Relaxed structures from a DFT study of Zn on Ga's site at the intrinsic stacking fault on (111) in GaAs (F-43m)

They can include metastable forms and reference structures, such as a clean host or a free molecule. Learned potentials proposed many of the starting structures, and made any amorphous part.

A guest at one site (As96Ga95Zn, charge -1), relaxed in r2SCAN:
192
Lattice="12.0237 -6.9419 0 0 13.8838 0 0 0 26.2148" pbc="T T T"
As 6.012 -3.471 2.436
As 10.021 -3.472 2.439
As 0 0 2.438
As 4.008 0 2.438
As 8.016 0 2.436
As 2.004 3.471 2.438
As 6.011 3.47 2.439
As 10.02 3.471 2.436
As 0 6.941 2.436
As 4.008 6.941 2.436
As 8.016 6.942 2.436
As 2.004 10.414 2.439
Ga 8.016 -4.627 3.258
Ga 2.004 -1.156 3.263
Ga 6.012 -1.157 3.259
Ga 10.019 -1.157 3.258
Ga 0.001 2.313 3.263
Ga 4.007 2.313 3.263
Ga 8.016 2.315 3.258
Ga 2.004 5.785 3.26
Ga 6.013 5.785 3.258
Ga 10.02 5.785 3.259
Ga 0 9.255 3.258
Ga 4.008 9.255 3.258
As 8.015 -4.627 5.709
As 2.004 -1.154 5.714
As 6.011 -1.157 5.711
As 10.019 -1.157 5.709
As 0.003 2.312 5.714
As 4.005 2.312 5.714
As 8.016 2.315 5.709
As 2.004 5.784 5.711
As 6.013 5.785 5.709
As 10.021 5.785 5.711
As 0 9.255 5.709
As 4.007 9.255 5.709
Ga 10.02 -5.783 6.533
Ga 8.015 -2.313 6.533
Ga 12.022 -2.315 6.534
Ga 6.013 1.159 6.534
Ga 10.02 1.157 6.531
Ga 4.01 4.627 6.534
Ga 8.017 4.628 6.533
Ga 2.004 8.098 6.533
Ga 6.012 8.099 6.531
Ga 0.002 11.569 6.533
Ga 4.007 11.568 6.534
Ga 2.004 1.157 6.556
As 10.021 -5.786 8.979
As 4.008 -2.313 8.98
As 8.017 -2.315 8.982
As 2.004 1.157 9
As 6.011 1.156 8.979
As 10.02 1.157 8.979
As 0.001 4.627 8.979
As 4.007 4.627 8.979
As 8.015 4.627 8.982
As 2.004 8.1 8.982
As 6.012 8.099 8.979
As 0 11.571 8.979
Ga 6.01 -3.471 9.806
Ga 10.022 -3.472 9.811
Ga 4.016 -0.005 9.834
Ga 8.015 0.001 9.806
Ga 2.004 3.48 9.834
Ga 6.01 3.47 9.811
Ga 10.022 3.471 9.806
Ga -0.001 6.94 9.806
Ga 4.009 6.94 9.806
Ga 8.017 6.943 9.806
Ga 12.016 6.937 9.834
Ga 2.004 10.415 9.811
As 10.032 -3.479 12.274
As 0.014 0.008 12.274
As 3.994 0.008 12.274
As 8.024 -0.003 12.27
As 12.021 0.008 12.27
As 2.004 3.454 12.274
As 5.999 3.463 12.274
As 10.013 3.465 12.27
As 8.007 6.939 12.27
As 4.009 6.95 12.27
As 2.004 10.427 12.274
As 6.018 10.407 12.27
Ga 4.022 -2.288 13.074
Ga 8.025 -2.321 13.083
Ga 5.995 1.13 13.074
Zn 2.004 1.156 13.099
Ga 10.019 1.156 13.089
Ga 0.03 4.627 13.074
Ga 3.976 4.627 13.073
Ga 8.005 4.622 13.083
Ga 12.008 4.654 13.073
Ga 2.003 8.11 13.083
Ga 6.011 8.098 13.089
Ga 10.035 8.072 13.073
As 2.004 1.157 15.546
As 10.03 -5.791 15.55
As 4.008 -2.303 15.551
As 8.017 -2.315 15.554
As 6.003 1.151 15.551
As 10.02 1.157 15.558
As 0.01 4.623 15.551
As 3.998 4.623 15.551
As 8.015 4.627 15.554
As 2.004 8.1 15.554
As 6.012 8.099 15.558
As 0 11.581 15.551
Ga 6.006 -3.466 16.368
Ga 10.026 -3.474 16.361
Ga 0.028 0.016 16.381
Ga 3.982 0.016 16.382
Ga 8.009 0.003 16.368
Ga 2.005 3.44 16.382
Ga 6.007 3.468 16.361
Ga 10.027 3.476 16.368
Ga 0.002 6.934 16.368
Ga 4.007 6.934 16.368
Ga 8.024 6.945 16.368
Ga 2.004 10.42 16.361
As 6.013 -3.47 18.828
As 10.023 -3.473 18.823
As 4.013 -0.003 18.839
As 8.016 -0.002 18.828
As 2.004 3.477 18.839
As 6.009 3.469 18.823
As 10.018 3.472 18.828
As 0.001 6.943 18.828
As 4.006 6.943 18.828
As 8.016 6.94 18.828
As 12.018 6.939 18.839
As 2.004 10.416 18.823
Ga 8.018 -4.628 19.641
Ga 2.004 -1.154 19.647
Ga 10.021 -1.159 19.641
Ga 0.003 2.313 19.647
Ga 4.006 2.313 19.647
Ga 8.014 2.314 19.641
Ga 6.011 5.783 19.641
Ga 0.001 9.258 19.641
Ga 4.007 9.258 19.641
Ga 6.014 -1.158 19.651
Ga 2.004 5.787 19.651
Ga 10.019 5.784 19.651
As 8.017 -4.628 22.101
As 2.004 -1.158 22.106
As 6.015 -1.159 22.108
As 10.021 -1.158 22.101
As -0.001 2.314 22.106
As 4.009 2.314 22.106
As 8.015 2.314 22.101
As 2.004 5.788 22.108
As 6.011 5.784 22.101
As 10.017 5.783 22.108
As 0 9.257 22.101
As 4.008 9.257 22.101
Ga 10.02 -5.785 22.923
Ga 4.009 -2.314 22.923
Ga 8.019 -2.315 22.923
Ga 2.004 1.157 22.922
Ga 6.012 1.157 22.923
Ga 10.02 1.157 22.919
Ga 0 4.628 22.923
Ga 4.008 4.628 22.923
Ga 8.014 4.627 22.923
Ga 2.004 8.102 22.924
Ga 6.012 8.099 22.919
Ga 0 11.57 22.923
As 10.02 -5.785 25.379
As 4.008 -2.314 25.379
As 8.018 -2.315 25.379
As 2.004 1.157 25.379
As 6.012 1.157 25.379
As 10.02 1.157 25.376
As 0 4.628 25.379
As 4.008 4.628 25.379
As 8.014 4.627 25.379
As 2.004 8.101 25.379
As 6.012 8.099 25.376
As 0 11.57 25.379
Ga 6.012 -3.471 26.197
Ga 10.021 -3.471 26.2
Ga 0 0 26.199
Ga 4.008 0 26.199
Ga 8.016 0 26.198
Ga 2.004 3.471 26.199
Ga 6.011 3.47 26.2
Ga 10.02 3.471 26.197
Ga 0 6.942 26.197
Ga 4.008 6.942 26.198
Ga 8.016 6.942 26.197
Ga 2.004 10.414 26.2

A guest at one site (As96Ga95Zn, charge -1), relaxed in r2SCAN:
192
Lattice="12.0237 -6.9419 0 0 13.8838 0 0 0 26.2148" pbc="T T T"
As 6.009 -3.469 2.435
As 10.021 -3.473 2.439
As 0 0 2.442
As 4.006 0 2.439
As 8.016 0 2.44
As 2.003 3.469 2.439
As 6.016 3.473 2.435
As 10.022 3.473 2.439
As 0 6.938 2.435
As 4.008 6.942 2.44
As 8.018 6.942 2.439
As 2.003 10.415 2.439
Ga 8.012 -4.625 3.257
Ga 2.003 -1.156 3.272
Ga 6.01 -1.155 3.261
Ga 10.02 -1.16 3.261
Ga 0.001 2.312 3.272
Ga 4.013 2.316 3.257
Ga 8.019 2.315 3.261
Ga 2.005 5.782 3.261
Ga 6.015 5.786 3.261
Ga 10.022 5.786 3.272
Ga 0.001 9.251 3.257
Ga 4.006 9.257 3.261
As 8.012 -4.626 5.702
As 1.996 -1.152 5.719
As 6.008 -1.155 5.712
As 10.02 -1.162 5.712
As 0 2.304 5.719
As 4.012 2.316 5.703
As 8.02 2.316 5.712
As 2.004 5.78 5.712
As 6.017 5.787 5.712
As 10.028 5.789 5.719
As 0 9.252 5.703
As 4.004 9.258 5.712
Ga 4 -2.309 6.535
Ga 8.011 -2.315 6.529
Ga 6.014 1.162 6.529
Ga 10.024 1.153 6.529
Ga 0.001 4.618 6.535
Ga 4.014 4.627 6.529
Ga 8.025 4.633 6.535
Ga 2.001 8.095 6.529
Ga 6.01 8.104 6.529
Ga 10.008 -5.778 6.558
Ga 2.017 1.164 6.558
Ga 0.001 11.555 6.558
As 10.036 -5.794 8.985
As 3.996 -2.307 8.986
As 8.01 -2.31 8.98
As 1.989 1.148 8.985
As 10.019 1.149 8.98
As 6.019 1.16 8.98
As 0 4.614 8.985
As 4.014 4.632 8.98
As 8.028 4.635 8.986
As 2.005 8.091 8.98
As 6.005 8.102 8.98
As 0 11.588 8.985
Ga 6.002 -3.465 9.792
Ga 10.006 -3.498 9.781
Zn 0.001 0 9.804
Ga 3.993 0.026 9.781
Ga 8.016 0 9.794
Ga 2.019 3.444 9.781
Ga 6.023 3.477 9.792
Ga 10.051 3.472 9.782
Ga 0.001 6.93 9.792
Ga 4.008 6.942 9.794
Ga 8.032 6.968 9.781
Ga 1.974 10.414 9.781
As 6.011 -3.471 12.264
As 10.02 -3.483 12.259
As 0 0 12.252
As 3.998 0.005 12.259
As 8.016 0 12.264
As 2.004 3.459 12.259
As 6.012 3.471 12.264
As 10.029 3.476 12.259
As 0 6.941 12.264
As 4.008 6.942 12.264
As 8.025 6.947 12.259
As 1.994 10.418 12.259
Ga 10.047 -5.801 13.096
Ga 4.002 -2.311 13.076
Ga 8.022 -2.319 13.082
Ga 1.976 1.141 13.096
Ga 6.004 1.152 13.082
Ga 10.02 1.165 13.082
Ga 0 4.621 13.076
Ga 4.001 4.623 13.082
Ga 8.021 4.631 13.076
Ga 2.003 8.107 13.082
Ga 6.019 8.094 13.082
Ga 0 11.601 13.096
As 10.017 -5.783 15.567
As 4.006 -2.313 15.551
As 8.017 -2.314 15.555
As 2.008 1.159 15.567
As 6.012 1.157 15.555
As 10.02 1.157 15.555
As 0.001 4.626 15.551
As 4.008 4.628 15.555
As 8.018 4.629 15.551
As 2.004 8.099 15.554
As 6.013 8.099 15.555
As 0 11.566 15.567
Ga 6.011 -3.47 16.371
Ga 10.021 -3.471 16.378
Ga 0.001 0 16.376
Ga 4.009 0 16.378
Ga 8.017 0 16.372
Ga 2.005 3.471 16.378
Ga 6.015 3.472 16.371
Ga 10.02 3.471 16.378
Ga 0.001 6.94 16.371
Ga 4.009 6.942 16.372
Ga 8.016 6.942 16.378
Ga 2.005 10.413 16.378
As 6.012 -3.471 18.83
As 10.02 -3.469 18.834
As 0 0 18.834
As 4.01 -0.002 18.834
As 8.016 0 18.83
As 2.004 3.473 18.834
As 6.012 3.471 18.83
As 10.018 3.47 18.834
As 0 6.942 18.83
As 4.008 6.942 18.83
As 8.014 6.94 18.834
As 2.006 10.412 18.834
Ga 8.016 -4.628 19.649
Ga 4.008 2.314 19.649
Ga 0 9.256 19.649
Ga 2.004 -1.157 19.651
Ga 6.014 -1.158 19.651
Ga 10.02 -1.155 19.65
Ga 0 2.313 19.651
Ga 8.015 2.313 19.651
Ga 2.004 5.786 19.651
Ga 6.011 5.784 19.651
Ga 10.021 5.785 19.651
Ga 4.01 9.255 19.651
As 8.016 -4.628 22.106
As 2.004 -1.157 22.106
As 6.013 -1.158 22.107
As 10.02 -1.156 22.107
As 0 2.314 22.107
As 4.008 2.314 22.106
As 8.015 2.313 22.107
As 2.004 5.786 22.107
As 6.011 5.784 22.107
As 10.02 5.785 22.107
As 0 9.256 22.106
As 4.009 9.255 22.107
Ga 10.02 -5.785 22.927
Ga 4.008 -2.314 22.925
Ga 8.017 -2.314 22.927
Ga 2.004 1.157 22.927
Ga 6.012 1.156 22.927
Ga 10.02 1.158 22.927
Ga 0.001 4.628 22.925
Ga 4.008 4.628 22.927
Ga 8.016 4.628 22.925
Ga 2.005 8.1 22.927
Ga 6.013 8.098 22.927
Ga 0.001 11.57 22.927
As 10.02 -5.785 25.381
As 4.007 -2.314 25.378
As 8.016 -2.314 25.381
As 2.004 1.157 25.381
As 6.012 1.157 25.381
As 10.02 1.157 25.381
As 0 4.627 25.378
As 4.008 4.628 25.381
As 8.017 4.628 25.378
As 2.004 8.099 25.381
As 6.013 8.098 25.381
As 0 11.57 25.381
Ga 6.011 -3.47 26.2
Ga 10.021 -3.471 26.203
Ga 0.001 0 26.205
Ga 4.008 0 26.203
Ga 8.016 0 26.203
Ga 2.004 3.47 26.203
Ga 6.014 3.472 26.2
Ga 10.02 3.472 26.203
Ga 0.001 6.94 26.2
Ga 4.008 6.942 26.203
Ga 8.017 6.942 26.203
Ga 2.004 10.414 26.203

A guest at one site (As96Ga95Zn, charge -1), relaxed in r2SCAN:
192
Lattice="12.0237 -6.9419 0 0 13.8838 0 0 0 26.2148" pbc="T T T"
As 6.014 -3.472 2.437
As 10.02 -3.471 2.436
As 0 0 2.436
As 4.008 0 2.436
As 8.016 0 2.434
As 2.004 3.471 2.436
As 6.011 3.47 2.437
As 10.02 3.471 2.436
As 0 6.944 2.437
As 4.008 6.942 2.434
As 8.016 6.942 2.436
As 2.005 10.413 2.436
Ga 8.017 -4.629 3.258
Ga 2.004 -1.157 3.257
Ga 6.013 -1.157 3.255
Ga 10.02 -1.157 3.255
Ga 0.001 2.314 3.257
Ga 4.008 2.313 3.258
Ga 8.016 2.314 3.255
Ga 2.005 5.785 3.255
Ga 6.012 5.785 3.255
Ga 10.021 5.785 3.257
Ga 0.001 9.257 3.258
Ga 4.009 9.256 3.255
As 8.018 -4.629 5.712
As 2.004 -1.157 5.711
As 6.012 -1.157 5.709
As 10.02 -1.157 5.709
As 0 2.313 5.711
As 4.007 2.313 5.711
As 8.016 2.314 5.709
As 2.005 5.785 5.709
As 6.012 5.785 5.709
As 10.021 5.785 5.711
As 0 9.257 5.712
As 4.008 9.255 5.709
Ga 10.021 -5.786 6.536
Ga 4.009 -2.314 6.53
Ga 8.016 -2.314 6.531
Ga 2.004 1.156 6.536
Ga 6.013 1.157 6.531
Ga 10.021 1.156 6.531
Ga 0.001 4.628 6.53
Ga 4.009 4.628 6.531
Ga 8.016 4.628 6.53
Ga 2.004 8.098 6.531
Ga 6.012 8.099 6.531
Ga 0.001 11.571 6.536
As 10.023 -5.787 8.986
As 4.008 -2.314 8.98
As 8.016 -2.315 8.981
As 2.002 1.155 8.986
As 6.012 1.157 8.981
As 10.02 1.156 8.981
As 0 4.627 8.98
As 4.009 4.627 8.98
As 8.017 4.628 8.98
As 2.004 8.098 8.981
As 6.012 8.099 8.98
As 0 11.572 8.986
Ga 6.011 -3.471 9.81
Ga 10.02 -3.471 9.81
Ga 0.001 0 9.832
Ga 4.009 0 9.81
Ga 8.016 0 9.808
Ga 2.005 3.471 9.81
Ga 6.013 3.471 9.81
Ga 10.02 3.47 9.81
Ga 0 6.94 9.81
Ga 4.009 6.942 9.808
Ga 8.016 6.942 9.81
Ga 2.005 10.412 9.81
As 6.011 -3.471 12.272
As 10.02 -3.473 12.269
As 0 -0.001 12.289
As 4.007 0 12.269
As 8.016 -0.001 12.269
As 2.004 3.47 12.269
As 6.012 3.471 12.272
As 10.02 3.471 12.269
As 0 6.941 12.272
As 4.008 6.942 12.269
As 8.017 6.942 12.269
As 2.003 10.413 12.269
Ga 10.011 -5.781 13.125
Ga 4.006 -2.314 13.103
Ga 8.017 -2.315 13.099
Ga 2.012 1.161 13.126
Ga 6.011 1.155 13.099
Ga 10.018 1.158 13.099
Ga 0 4.625 13.103
Ga 4.006 4.627 13.099
Ga 8.017 4.628 13.103
Ga 2.004 8.1 13.099
Ga 6.012 8.096 13.099
Ga -0.001 11.56 13.126
As 10.035 -5.793 15.566
As 3.996 -2.307 15.565
As 8.01 -2.309 15.562
As 1.99 1.149 15.566
As 10.019 1.149 15.562
As 6.02 1.159 15.562
As 0.001 4.613 15.565
As 4.015 4.633 15.562
As 8.029 4.635 15.565
As 2.006 8.091 15.562
As 6.005 8.101 15.562
As 0 11.586 15.566
Ga 6.002 -3.465 16.37
Ga 10.007 -3.498 16.36
Zn 0.001 0 16.38
Ga 3.993 0.026 16.36
Ga 8.017 0 16.375
Ga 2.019 3.445 16.36
Ga 6.023 3.477 16.37
Ga 10.051 3.472 16.36
Ga 0.001 6.929 16.37
Ga 4.009 6.942 16.375
Ga 8.033 6.968 16.36
Ga 1.974 10.414 16.36
As 6.012 -3.471 18.828
As 10.027 -3.478 18.824
As 0 0 18.815
As 3.999 -0.003 18.824
As 8.016 0 18.832
As 1.997 3.464 18.824
As 6.013 3.471 18.828
As 10.022 3.48 18.824
As 0 6.941 18.828
As 4.008 6.942 18.832
As 8.026 6.939 18.824
As 2.002 10.422 18.824
Ga 8.021 -4.631 19.636
Ga 6.004 -1.153 19.638
Ga 10.021 -1.166 19.638
Ga 1.977 -1.141 19.648
Ga 0.001 2.282 19.648
Ga 4.004 2.311 19.636
Ga 8.024 2.319 19.638
Ga 2.004 5.776 19.638
Ga 6.021 5.789 19.638
Ga 10.048 5.801 19.649
Ga 0.001 9.261 19.636
Ga 4.001 9.261 19.638
As 8.018 -4.629 22.098
As 2.01 -1.16 22.109
As 6.012 -1.158 22.1
As 10.021 -1.157 22.1
As 0 2.32 22.109
As 4.007 2.313 22.098
As 8.016 2.315 22.1
As 2.003 5.785 22.1
As 6.013 5.784 22.1
As 10.015 5.782 22.109
As 0 9.258 22.098
As 4.009 9.257 22.1
Ga 10.023 -5.786 22.919
Ga 4.01 -2.315 22.923
Ga 8.017 -2.315 22.915
Ga 2.002 1.156 22.919
Ga 6.011 1.157 22.915
Ga 10.021 1.158 22.915
Ga 0.001 4.629 22.923
Ga 4.008 4.627 22.915
Ga 8.015 4.627 22.923
Ga 2.004 8.1 22.915
Ga 6.014 8.099 22.915
Ga 0.001 11.573 22.919
As 10.019 -5.785 25.378
As 4.011 -2.316 25.38
As 8.017 -2.314 25.374
As 2.005 1.157 25.377
As 6.012 1.157 25.374
As 10.02 1.157 25.374
As 0 4.631 25.38
As 4.008 4.628 25.374
As 8.014 4.626 25.38
As 2.004 8.099 25.374
As 6.013 8.098 25.374
As 0 11.569 25.377
Ga 6.015 -3.472 26.196
Ga 10.021 -3.471 26.195
Ga 0.001 0 26.194
Ga 4.009 0 26.195
Ga 8.017 0 26.192
Ga 2.005 3.471 26.195
Ga 6.01 3.47 26.196
Ga 10.02 3.471 26.195
Ga 0.001 6.945 26.196
Ga 4.009 6.942 26.192
Ga 8.016 6.942 26.195
Ga 2.005 10.413 26.195

A guest at one site (As96Ga95Zn, charge -1), relaxed in r2SCAN:
192
Lattice="12.0237 -6.9419 0 0 13.8838 0 0 0 26.2148" pbc="T T T"
As 6.013 -3.47 2.429
As 10.022 -3.472 2.428
As 4.014 -0.003 2.438
As 8.016 -0.001 2.429
As 2.004 3.477 2.438
As 6.011 3.47 2.428
As 10.02 3.472 2.429
As 0.001 6.942 2.429
As 4.007 6.942 2.429
As 8.017 6.941 2.429
As 12.019 6.939 2.438
As 2.004 10.415 2.428
Ga 8.018 -4.628 3.244
Ga 2.005 -1.154 3.248
Ga 10.021 -1.158 3.244
Ga 0.003 2.313 3.248
Ga 4.006 2.313 3.248
Ga 8.015 2.314 3.244
Ga 6.012 5.784 3.244
Ga 0.001 9.257 3.244
Ga 4.008 9.257 3.244
Ga 6.014 -1.157 3.252
Ga 2.005 5.786 3.252
Ga 10.019 5.784 3.252
As 8.017 -4.628 5.704
As 2.004 -1.158 5.707
As 6.015 -1.158 5.71
As 10.021 -1.157 5.704
As 0 2.314 5.707
As 4.009 2.314 5.707
As 8.016 2.314 5.704
As 2.004 5.788 5.71
As 6.012 5.785 5.704
As 10.018 5.783 5.71
As 0 9.256 5.704
As 4.008 9.256 5.704
Ga 10.02 -5.785 6.524
Ga 4.009 -2.314 6.525
Ga 8.018 -2.315 6.526
Ga 2.005 1.157 6.524
Ga 6.013 1.157 6.525
Ga 10.02 1.157 6.522
Ga 0.001 4.628 6.524
Ga 4.009 4.628 6.524
Ga 8.015 4.627 6.526
Ga 2.005 8.101 6.526
Ga 6.013 8.099 6.522
Ga 0 11.57 6.525
As 10.02 -5.785 8.979
As 4.008 -2.314 8.979
As 8.017 -2.315 8.98
As 2.004 1.157 8.979
As 6.012 1.157 8.979
As 10.02 1.157 8.977
As 0 4.628 8.979
As 4.008 4.628 8.979
As 8.015 4.627 8.98
As 2.004 8.1 8.98
As 6.012 8.099 8.977
As 0 11.57 8.979
Ga 6.012 -3.471 9.804
Ga 10.021 -3.471 9.807
Ga 0.001 0 9.805
Ga 4.009 0 9.805
Ga 8.017 0 9.804
Ga 2.005 3.471 9.805
Ga 6.012 3.471 9.807
Ga 10.021 3.471 9.804
Ga 0 6.942 9.804
Ga 4.009 6.942 9.804
Ga 8.016 6.942 9.804
Ga 2.005 10.414 9.807
As 6.011 -3.472 12.269
As 10.02 -3.471 12.272
As 0.001 0 12.271
As 4.008 0 12.271
As 8.016 0.001 12.269
As 2.004 3.47 12.27
As 6.012 3.471 12.272
As 10.021 3.47 12.269
As -0.001 6.941 12.269
As 4.009 6.941 12.269
As 8.016 6.943 12.269
As 2.004 10.412 12.272
Ga 10.02 -5.786 13.101
Ga 4.008 -2.314 13.102
Ga 8.014 -2.314 13.098
Ga 2.004 1.156 13.104
Ga 6.011 1.156 13.102
Ga 10.019 1.156 13.101
Ga 0 4.627 13.101
Ga 4.007 4.627 13.101
Ga 8.017 4.628 13.098
Ga 2.004 8.096 13.098
Ga 6.012 8.098 13.101
Ga 0 11.57 13.102
As 10.023 -5.784 15.564
As 4.007 -2.312 15.564
As 8.013 -2.312 15.56
As 2.005 1.157 15.566
As 6.01 1.158 15.564
As 10.02 1.157 15.564
As 0.001 4.626 15.564
As 4.008 4.626 15.564
As 8.02 4.63 15.56
As 2.005 8.094 15.56
As 6.012 8.099 15.564
As 0.002 11.572 15.564
Ga 6.01 -3.47 16.388
Ga 10.016 -3.468 16.384
Ga 0.002 0.001 16.399
Ga 4.007 0.001 16.399
Ga 8.014 0.002 16.388
Ga 2.005 3.47 16.399
Ga 6.017 3.474 16.384
Ga 10.023 3.472 16.388
Ga 0 6.939 16.388
Ga 4.009 6.939 16.388
Ga 8.019 6.944 16.388
Ga 2.005 10.408 16.384
As 6.008 -3.469 18.837
As 10.016 -3.469 18.828
As 0.009 0.005 18.845
As 4 0.005 18.845
As 8.012 0.002 18.837
As 2.004 3.461 18.845
As 6.016 3.473 18.829
As 10.024 3.473 18.837
As 0 6.937 18.837
As 4.008 6.937 18.837
As 8.02 6.944 18.837
As 2.004 10.408 18.829
Ga 8.015 -4.623 19.655
Ga 12.011 -4.621 19.683
Ga 6.004 -1.152 19.66
Ga 10.015 -1.158 19.655
Ga 4.021 2.321 19.683
Ga 8.018 2.319 19.655
Ga 2.005 5.775 19.66
Ga 6.018 5.784 19.655
Ga 10.029 5.79 19.66
Ga 0.004 9.252 19.655
Ga 4.005 9.252 19.655
Ga 2.005 12.712 19.683
As 8.009 -4.625 22.107
As 6 -1.15 22.111
As 10.014 -1.153 22.107
As 2.004 -1.139 22.112
As 0.016 2.305 22.112
As 3.992 2.305 22.112
As 8.023 2.317 22.107
As 2.004 5.771 22.111
As 6.018 5.789 22.107
As 10.032 5.792 22.111
As 0 9.248 22.107
As 4.009 9.248 22.107
Ga 10.036 -5.76 22.903
Ga 8.006 -2.308 22.914
Ga 12.011 -2.341 22.903
Zn 2.005 1.157 22.922
Ga 5.996 1.182 22.903
Ga 10.02 1.157 22.916
Ga 4.022 4.602 22.903
Ga 8.027 4.634 22.914
Ga 2.005 8.087 22.914
Ga 6.012 8.099 22.916
Ga 0.03 11.571 22.903
Ga 3.979 11.571 22.903
As 10.029 -5.788 25.368
As 4.006 -2.305 25.368
As 8.016 -2.314 25.373
As 2.004 1.157 25.359
As 6.003 1.154 25.368
As 10.02 1.157 25.375
As 0.007 4.621 25.368
As 4.001 4.621 25.368
As 8.017 4.628 25.373
As 2.004 8.098 25.373
As 6.012 8.099 25.375
As 0.003 11.579 25.368
Ga 6.005 -3.466 26.182
Ga 10.025 -3.474 26.181
Ga 0.028 0.016 26.193
Ga 3.981 0.016 26.193
Ga 8.008 0.004 26.182
Ga 2.005 3.439 26.193
Ga 6.008 3.468 26.181
Ga 10.028 3.476 26.182
Ga 0.001 6.933 26.182
Ga 4.008 6.933 26.182
Ga 8.025 6.946 26.182
Ga 2.005 10.418 26.181

A guest at one site (As96Ga95Zn, charge -1), relaxed in r2SCAN:
192
Lattice="12.0237 -6.9419 0 0 13.8838 0 0 0 26.2148" pbc="T T T"
As 6.011 -3.47 2.431
As 10.027 -3.477 2.426
As 0 0.001 2.416
As 3.999 -0.002 2.426
As 8.016 0.001 2.432
As 1.997 3.465 2.426
As 6.012 3.472 2.431
As 10.022 3.481 2.426
As 0 6.942 2.431
As 4.008 6.943 2.432
As 8.025 6.94 2.426
As 2.001 10.423 2.426
Ga 8.021 -4.63 3.239
Ga 6.004 -1.152 3.24
Ga 10.021 -1.165 3.24
Ga 4.004 2.312 3.239
Ga 8.024 2.32 3.24
Ga 2.004 5.777 3.24
Ga 6.02 5.79 3.24
Ga 0 9.262 3.239
Ga 4 9.262 3.24
Ga 1.976 -1.14 3.25
Ga 0 2.283 3.25
Ga 10.048 5.802 3.25
As 8.017 -4.628 5.701
As 2.009 -1.159 5.711
As 6.011 -1.157 5.702
As 10.021 -1.156 5.702
As 0 2.321 5.711
As 4.006 2.314 5.701
As 8.015 2.315 5.702
As 2.003 5.786 5.702
As 6.012 5.785 5.702
As 10.014 5.783 5.71
As 0 9.258 5.701
As 4.008 9.257 5.702
Ga 10.022 -5.786 6.521
Ga 4.009 -2.314 6.524
Ga 8.017 -2.314 6.517
Ga 2.002 1.156 6.521
Ga 6.011 1.158 6.517
Ga 10.02 1.159 6.517
Ga 0 4.63 6.524
Ga 4.008 4.628 6.517
Ga 8.015 4.628 6.524
Ga 2.004 8.101 6.517
Ga 6.013 8.1 6.517
Ga 0 11.574 6.521
As 10.019 -5.784 8.978
As 4.01 -2.315 8.981
As 8.016 -2.313 8.975
As 2.004 1.158 8.978
As 6.011 1.157 8.975
As 10.02 1.158 8.975
As 0 4.632 8.981
As 4.007 4.628 8.975
As 8.013 4.627 8.981
As 2.004 8.1 8.975
As 6.012 8.099 8.975
As 0 11.57 8.978
Ga 6.014 -3.471 9.802
Ga 10.02 -3.47 9.801
Ga 0 0.001 9.801
Ga 4.008 0.001 9.801
Ga 8.016 0.001 9.8
Ga 2.004 3.472 9.801
Ga 6.01 3.471 9.803
Ga 10.02 3.472 9.801
Ga 0 6.945 9.803
Ga 4.008 6.943 9.8
Ga 8.016 6.943 9.801
Ga 2.004 10.414 9.801
As 6.013 -3.471 12.27
As 10.019 -3.47 12.269
As 0 0.001 12.269
As 4.008 0.001 12.269
As 8.015 0.001 12.268
As 2.004 3.472 12.269
As 6.01 3.471 12.27
As 10.019 3.471 12.269
As 0 6.944 12.27
As 4.007 6.942 12.268
As 8.015 6.943 12.269
As 2.004 10.413 12.269
Ga 10.019 -5.785 13.098
Ga 4.007 -2.314 13.096
Ga 8.016 -2.313 13.098
Ga 2.003 1.157 13.098
Ga 6.011 1.157 13.098
Ga 10.018 1.158 13.098
Ga -0.001 4.628 13.096
Ga 4.006 4.629 13.098
Ga 8.015 4.628 13.096
Ga 2.004 8.099 13.098
Ga 6.011 8.098 13.098
Ga -0.001 11.57 13.098
As 10.02 -5.784 15.563
As 4.007 -2.313 15.561
As 8.016 -2.313 15.563
As 2.004 1.157 15.563
As 6.012 1.158 15.563
As 10.02 1.158 15.563
As 0 4.627 15.561
As 4.008 4.629 15.563
As 8.017 4.629 15.561
As 2.004 8.1 15.563
As 6.012 8.099 15.563
As 0 11.571 15.563
Ga 6.01 -3.469 16.385
Ga 10.021 -3.47 16.388
Ga 0 0.001 16.39
Ga 4.008 0.001 16.388
Ga 8.016 0.001 16.388
Ga 2.004 3.471 16.388
Ga 6.014 3.473 16.385
Ga 10.02 3.473 16.388
Ga 0 6.941 16.385
Ga 4.008 6.943 16.388
Ga 8.017 6.943 16.388
Ga 2.004 10.414 16.388
As 6.008 -3.468 18.834
As 10.02 -3.473 18.837
As 0 0.001 18.84
As 4.005 0.001 18.838
As 8.016 0.001 18.838
As 2.003 3.469 18.837
As 6.015 3.474 18.834
As 10.021 3.473 18.837
As 0 6.938 18.834
As 4.008 6.942 18.838
As 8.018 6.943 18.837
As 2.002 10.415 18.837
Ga 8.011 -4.625 19.655
Ga 2.003 -1.155 19.67
Ga 6.01 -1.155 19.659
Ga 10.019 -1.159 19.659
Ga 0 2.313 19.67
Ga 4.012 2.317 19.655
Ga 8.018 2.316 19.659
Ga 2.004 5.783 19.659
Ga 6.014 5.787 19.659
Ga 10.021 5.786 19.67
Ga 0 9.251 19.655
Ga 4.005 9.258 19.659
As 8.012 -4.625 22.101
As 1.996 -1.152 22.117
As 6.007 -1.154 22.11
As 10.02 -1.161 22.11
As 0 2.305 22.117
As 4.011 2.317 22.101
As 8.02 2.317 22.11
As 2.004 5.781 22.11
As 6.016 5.788 22.11
As 10.028 5.79 22.117
As 0 9.252 22.101
As 4.003 9.259 22.11
Ga 3.999 -2.308 22.933
Ga 8.011 -2.314 22.928
Ga 6.014 1.163 22.927
Ga 10.023 1.153 22.927
Ga 0 4.618 22.933
Ga 4.013 4.628 22.927
Ga 8.025 4.634 22.933
Ga 2 8.096 22.927
Ga 6.01 8.105 22.928
Ga 10.007 -5.777 22.956
Ga 2.017 1.165 22.956
Ga 0 11.556 22.956
As 10.036 -5.794 25.384
As 3.996 -2.306 25.384
As 8.01 -2.309 25.38
As 1.988 1.149 25.385
As 6.019 1.161 25.38
As 10.019 1.15 25.38
As 0 4.615 25.384
As 4.014 4.633 25.38
As 8.028 4.635 25.384
As 2.004 8.092 25.38
As 6.005 8.103 25.38
As 0 11.589 25.384
Ga 6.001 -3.464 26.186
Ga 10.006 -3.497 26.175
Zn 0 0.001 26.194
Ga 3.992 0.026 26.175
Ga 8.016 0.001 26.188
Ga 2.018 3.445 26.175
Ga 6.023 3.478 26.186
Ga 10.05 3.473 26.175
Ga 0 6.93 26.186
Ga 4.008 6.943 26.188
Ga 8.032 6.968 26.175
Ga 1.974 10.415 26.175
